Computed properties of Mg2Y2Cu2AsP3 (Cm)

This crystal was modelled from MgYCuP2 (P3m1; itself a constructed crystal) by replacing 25% of the P by As in an ordered pattern.

Method
We optimised the atoms and lattice with plane-wave r2SCAN, keeping the symmetry. For comparison we relaxed it with the hybrid HSE06 and PBEsol.

Computing times, on virtual CPUs of a shared Intel Xeon server
Method | k-points | One run
r2SCAN | 6×6×6 | 2.5 min on 2 CPUs
PBEsol | 6×6×6 | 2.5 min on 1 CPU
r2SCAN+D3(BJ)-ATM | 6×6×6 | 95 s on 2 CPUs
HSE06 | 4×4×4 | 2.5 min on 2 CPUs
One run is the wall time to compute the 10-atom cell from scratch, at fixed geometry with those k-points, plus any analysis of its bands, orbitals and charges, which differs between methods. Semilocal runs correct the energies, forces and stresses of HSE06 for a coarse k-mesh, and a single run's time leaves them out.

The formation energy's elemental references include orthorhombic P. The HSE06 k-mesh is coarse, which can put its gap about 0.05 eV off.

Properties
Property | Method and value
Band gap (eV) | r2SCAN gives 0.47, HSE06 gives 0.88, PBEsol gives 0.18
Formation energy (eV/atom) | r2SCAN gives −1.040, HSE06 gives −1.048, PBEsol gives −0.900
Volume per atom (Å³) | r2SCAN gives 19.28, HSE06 gives 19.39, PBEsol gives 18.76
Bulk modulus (GPa) | PBEsol gives 83

In r2SCAN the gap is direct in this ordered cell; the valence edge is mainly P p, As p and Cu d; the conduction edge is mainly Y d. The machine-learned potential MACE-MPA-0 disagrees on the bulk modulus, giving 58 GPa.

Stability
At 0 K, r2SCAN finds no imaginary vibration at the zone centre. Its r2SCAN energy of mixing from MgYCuP2 and MgYCuAs2 in the P3m1 structure is +9 meV/atom.

Structure
The crystal is monoclinic (Cm). Its primitive cell in POSCAR format:
Mg2Y2Cu2AsP3
1.0
-4.0641 0 0
0 7.045 0.0056
2.0321 -3.5279 -6.7382
Mg As P Cu Y
2 1 3 2 2
Direct
0.8016 0.1374 0.6032
0.2995 0.6297 0.599
0.6143 0.948 0.2286
0.1145 0.448 0.2289
0.3671 0.0326 0.7342
0.8695 0.5372 0.7389
0.1702 0.8248 0.3404
0.6643 0.3426 0.3286
0.9971 0.0006 0.9943
0.4986 0.4957 0.9971